Relaxed point defects in TiCu3AgS4 (P-43m)

Each is one defect in a periodic cell, named by the atoms that it adds and removes. Nearby atoms may have rearranged, and its site needn't be the most stable one. Unless it was free, the lattice is the bulk crystal's, which may come from another functional.

P in place of one S atom (Ag6Cu18PS23Ti6, charge +1, atomic moments summing to 1.6 μB), relaxed in r2SCAN:
54
Lattice="-5.525 -5.525 5.525 -5.525 5.525 5.525 -5.525 0 -11.05" pbc="T T T"
Cu -5.471 0.024 -8.302
S -6.836 1.285 -6.842
Cu -11.002 -2.791 -5.503
Ti -11.045 0.003 -5.521
Cu -8.284 -0.034 -5.524
Ti -5.524 0.006 -5.509
P -9.727 -4.236 -4.232
S -12.342 -1.327 -4.226
S -6.823 -1.287 -4.179
S -9.726 1.298 -4.219
S -4.212 1.332 -4.233
Ag -8.383 -2.84 -2.846
Cu -11.031 -0.019 -2.77
Cu -5.487 0.016 -2.752
Ag -8.285 2.766 -2.758
Ag -13.818 -2.748 -2.744
S -9.71 -1.293 -1.308
S -4.207 -1.303 -1.304
S -12.353 1.295 -1.318
S -6.82 1.311 -1.308
S -9.741 4.224 -1.297
Cu -8.286 -5.507 -0.004
Cu -11.051 -2.757 -0.027
Cu -5.502 -2.76 -0.001
Cu -13.812 0.003 0.002
Ti -11.029 0.007 -0.004
Cu -8.27 0.009 0.003
Ti -5.525 0 0.006
Cu -2.775 -0.015 0.012
Cu -11.08 2.769 0.021
Cu -5.509 2.76 -0.004
S -12.35 -1.297 1.302
S -6.833 -1.306 1.313
S -9.74 1.322 1.302
S -4.214 1.303 1.318
S -6.841 4.222 1.293
Ag -8.29 -2.757 2.777
Ag -2.76 -2.749 2.761
Cu -11.056 0.038 2.763
Cu -5.551 -0.001 2.773
Ag -8.285 2.767 2.769
S -6.855 -4.235 4.207
S -9.747 -1.289 4.206
S -4.226 -1.309 4.213
S -12.355 1.341 4.225
S -6.843 1.302 4.232
S -4.236 4.21 4.205
Ti -11.053 0.012 5.52
Cu -8.294 -0.016 5.534
Cu -5.524 2.747 5.523
Ti -5.554 5.509 5.509
S -9.736 1.297 6.84
S -6.837 4.205 6.833
Cu -11.07 -0.016 8.278

P in place of one S atom (Ag6Cu18PS23Ti6, charge +3), loosely relaxed in r2SCAN:
54
Lattice="-5.525 -5.525 5.525 -5.525 5.525 5.525 -5.525 0 -11.05" pbc="T T T"
S -6.765 -1.221 -9.771
Ag -8.24 -2.707 -8.327
Cu -5.832 -0.337 -7.992
S -6.865 1.225 -6.727
Cu -10.904 -2.702 -5.586
Cu -8.362 -0.073 -5.593
Cu -11.012 2.831 -5.495
Ti -10.912 -5.362 -5.442
Ti -5.645 -0.145 -5.346
P -9.14 -3.616 -4.665
S -7.44 -1.93 -4.7
S -4.221 1.268 -4.264
S -9.724 1.29 -4.247
Cu -10.951 -0.146 -2.82
Ag -13.765 -2.715 -2.721
Ag -8.306 2.763 -2.746
Ag -8.311 -2.896 -2.525
Cu -5.137 0.39 -2.485
S -12.255 1.186 -1.495
S -9.72 -1.391 -1.276
S -15.245 -1.243 -1.257
S -6.816 1.333 -1.272
S -4.147 -1.259 -1.238
S -9.79 4.174 -1.198
Cu -13.774 0.125 -0.051
Cu -11.115 2.674 -0.084
Cu -11.104 -2.842 0.047
Cu -5.508 -2.762 0.042
Ti -11.04 -0.064 -0.041
Cu -8.278 -0.026 0.009
Cu -2.714 0.084 0.041
Cu -5.51 2.76 0.048
Cu -8.307 5.473 0.03
Ti -5.521 0.005 0.067
S -12.404 -1.303 1.269
S -6.873 -1.312 1.315
S -9.778 1.272 1.266
S -4.212 1.351 1.355
S -6.82 4.223 1.378
Cu -5.662 0.135 2.746
Ag -8.387 2.755 2.715
Ag -8.311 -2.779 2.791
Cu -11.056 -0.026 2.771
S -4.332 -1.181 4.04
S -9.735 -1.303 4.236
S -6.787 -4.175 4.272
S -12.335 1.258 4.265
S -6.901 1.417 4.264
Cu -8.31 0.028 5.548
Ti -5.575 0.066 5.479
Ti -11.04 -0.03 5.574
S -6.81 -1.346 6.751
S -9.747 1.313 6.862
Cu -11.061 0.013 8.374

P in place of one S atom (Ag6Cu18PS23Ti6, atomic moments summing to 0.8 μB), relaxed in r2SCAN:
54
Lattice="-5.525 -5.525 5.525 -5.525 5.525 5.525 -5.525 0 -11.05" pbc="T T T"
Ag -8.285 -2.753 -8.28
Cu -5.511 0.084 -8.29
S -9.749 -1.322 -6.823
S -6.86 1.303 -6.801
Cu -11.044 -2.783 -5.493
Ti -11.047 0.004 -5.523
Cu -8.288 -0.031 -5.506
Ti -5.528 0.007 -5.512
Ti -11.039 5.491 -5.525
P -9.727 -4.226 -4.208
S -12.356 -1.301 -4.216
S -6.814 -1.311 -4.197
S -9.729 1.31 -4.229
S -4.212 1.323 -4.224
S -12.358 4.195 -4.203
Ag -13.796 -2.759 -2.759
Ag -8.373 -2.831 -2.84
Cu -11.013 0.001 -2.776
Cu -5.501 0.001 -2.76
Ag -8.284 2.77 -2.765
S -9.717 -1.301 -1.303
S -4.211 -1.308 -1.308
S -12.334 1.304 -1.334
S -6.821 1.308 -1.313
S -9.743 4.247 -1.327
Cu -8.288 -5.514 -0.014
Cu -11.064 -2.753 0.005
Cu -5.508 -2.767 -0.002
Ti -11.037 0.006 -0.012
Cu -8.275 0.003 0.001
Ti -5.522 -0.003 0.001
Cu -2.763 -0.026 0.01
Cu -13.831 0.09 0.014
Cu -11.047 2.766 -0.014
Cu -5.509 2.757 -0.006
S -12.372 -1.281 1.293
S -6.835 -1.311 1.308
S -9.737 1.316 1.301
S -4.21 1.294 1.313
S -6.845 4.221 1.293
Ag -8.277 -2.77 2.789
Cu -11.054 0.014 2.758
Cu -5.538 -0.018 2.767
Ag -8.283 2.768 2.77
S -6.835 -4.247 4.216
S -9.744 -1.294 4.211
S -12.353 1.33 4.218
S -6.844 1.287 4.21
S -4.21 4.182 4.203
Ti -11.055 0.01 5.523
Cu -8.294 0 5.532
Cu -5.551 2.747 5.504
S -9.742 1.298 6.844
Cu -11.057 -0.034 8.287

P in place of one S atom (Ag6Cu18PS23Ti6, charge +2, atomic moments summing to 0.8 μB), relaxed in r2SCAN:
54
Lattice="-5.525 -5.525 5.525 -5.525 5.525 5.525 -5.525 0 -11.05" pbc="T T T"
Cu -5.482 0.033 -8.296
Ag -8.297 2.773 -8.268
S -9.755 -1.333 -6.811
S -6.857 1.272 -6.835
Cu -11.03 -2.797 -5.475
Ti -11.05 -0.009 -5.514
Cu -8.29 -0.045 -5.512
Ti -5.53 0.004 -5.509
P -9.716 -4.252 -4.235
S -6.82 -1.294 -4.18
S -9.734 1.283 -4.214
S -4.219 1.336 -4.241
Ag -8.395 -2.844 -2.852
Cu -11.039 -0.032 -2.763
Cu -5.486 0.015 -2.75
Ag -8.287 2.759 -2.759
S -9.714 -1.299 -1.303
S -4.208 -1.303 -1.299
S -12.362 1.286 -1.315
S -6.827 1.303 -1.304
S -9.741 4.236 -1.31
Cu -8.297 -5.511 -0.004
Cu -11.073 -2.758 -0.03
Cu -5.509 -2.766 -0.004
Cu -13.82 0.002 0.007
Ti -11.032 0.002 -0.005
Cu -8.275 -0.004 -0.001
Ti -5.529 -0.006 0.008
Cu -2.778 -0.014 0.018
Cu -11.078 2.767 0.013
Cu -5.519 2.753 0.002
S -12.359 -1.295 1.299
S -6.84 -1.308 1.312
S -9.74 1.317 1.295
S -4.213 1.294 1.316
S -6.856 4.226 1.288
Ag -8.292 -2.763 2.783
Ag -2.763 -2.746 2.76
Cu -11.057 0.039 2.763
Cu -5.543 -0.021 2.771
Ag -8.288 2.76 2.772
S -6.858 -4.248 4.214
S -9.752 -1.29 4.212
S -12.365 1.337 4.225
S -6.84 1.282 4.227
S -4.242 4.201 4.202
Ti -11.061 0.012 5.518
Cu -8.298 -0.009 5.528
Cu -5.537 2.738 5.525
Ti -5.552 5.495 5.506
S -6.835 -1.324 6.826
S -9.736 1.293 6.835
S -6.836 4.205 6.834
Cu -11.081 -0.016 8.273

P in place of one S atom (Ag12Cu36PS47Ti12, charge -1), relaxed in r2SCAN:
108
Lattice="5.525 11.05 5.525 5.525 5.525 -11.05 -5.525 11.05 -5.525" pbc="T T T"
Ag 2.683 19.271 -13.887
Cu 0.036 16.614 -13.836
S 1.298 15.262 -12.356
Cu 2.759 11.043 -11.055
Cu -0.003 13.804 -11.05
Ti -0.013 16.563 -11.053
Cu 2.76 16.563 -11.063
Cu 2.761 22.096 -11.045
S 4.211 9.748 -9.751
S 1.308 12.355 -9.744
S -1.321 15.252 -9.736
S 4.211 15.262 -9.745
S 1.302 17.874 -9.747
S 4.215 20.79 -9.74
Ag 2.787 8.274 -8.302
Cu 0.004 11.036 -8.294
Cu 5.524 11.031 -8.29
Ag -2.777 13.799 -8.264
Ag 2.762 13.809 -8.287
Ag 8.29 13.812 -8.281
Cu -0.007 16.556 -8.291
Cu 5.521 16.558 -8.291
Ag 2.757 19.332 -8.291
Cu 5.525 22.092 -8.291
S 4.207 6.824 -6.825
S 1.316 9.728 -6.848
S 6.844 9.749 -6.824
S -1.301 12.348 -6.845
S 4.213 12.351 -6.838
S 1.307 15.258 -6.838
S 6.822 15.255 -6.842
S 4.214 17.879 -6.837
S 1.307 20.787 -6.836
S 6.832 20.791 -6.838
S 4.212 23.401 -6.832
Cu 2.758 5.512 -5.524
Cu 0.004 8.279 -5.532
Cu 5.523 8.28 -5.538
Ti -0.003 11.038 -5.54
Cu 2.759 11.032 -5.533
Ti -5.518 11.06 -5.518
Cu -2.791 11.088 -5.496
Ti 5.525 11.051 -5.521
Cu -0.011 13.805 -5.53
Cu 5.519 13.804 -5.532
Ti 0.004 16.576 -5.526
Cu 2.761 16.56 -5.531
Ti 5.526 16.57 -5.529
Cu 8.287 16.55 -5.542
Cu -0.005 19.329 -5.533
Cu 5.529 19.329 -5.53
Cu 2.758 22.086 -5.523
Ti 5.524 22.097 -5.528
S 1.308 6.831 -4.219
S -1.306 9.736 -4.231
S 4.212 9.733 -4.218
S 1.302 12.349 -4.223
P -4.207 12.369 -4.209
S 6.828 12.362 -4.208
S 9.722 15.248 -4.223
S -1.299 15.273 -4.207
S 4.214 15.261 -4.217
S 1.316 17.886 -4.221
S 6.836 17.875 -4.223
S 4.219 20.784 -4.22
Cu -0.001 5.517 -2.767
Ag -2.774 8.308 -2.775
Ag 2.76 8.285 -2.759
Cu -0.013 11.037 -2.766
Cu 5.519 11.034 -2.763
Ag 2.754 13.808 -2.765
Ag 8.305 13.827 -2.766
Cu 0.003 16.571 -2.764
Cu 5.529 16.561 -2.767
Ag 2.76 19.351 -2.747
S 1.301 4.223 -1.314
S -1.318 6.837 -1.32
S 4.212 6.827 -1.313
S 1.305 9.738 -1.315
S -1.301 12.371 -1.301
S 4.213 12.355 -1.311
S 1.309 15.266 -1.31
S 6.832 15.26 -1.308
S -1.316 17.871 -1.314
S 4.219 17.877 -1.314
S 1.3 20.771 -1.33
Cu 0.036 2.737 0.034
Ti -0.009 5.524 -0.011
Cu 2.76 5.506 -0.003
Cu -0.005 8.281 -0.008
Cu 2.76 11.034 -0.005
Ti 5.521 11.045 0.002
Ti 0.001 11.052 0.001
Cu 0.006 13.812 0.004
Cu 5.525 13.804 -0.001
Ti -0.002 16.578 -0.002
Cu 2.76 16.568 -0.002
Ti 5.524 16.572 -0.003
Cu -0.016 19.337 -0.017
S 1.304 6.828 1.304
S 4.207 9.729 1.296
S 6.827 12.349 1.311
S 1.314 12.355 1.314
S 4.214 15.266 1.305
S 1.303 17.887 1.304
Cu 5.508 11.025 2.762
Ag 2.779 13.809 2.779
S 4.195 12.349 4.195
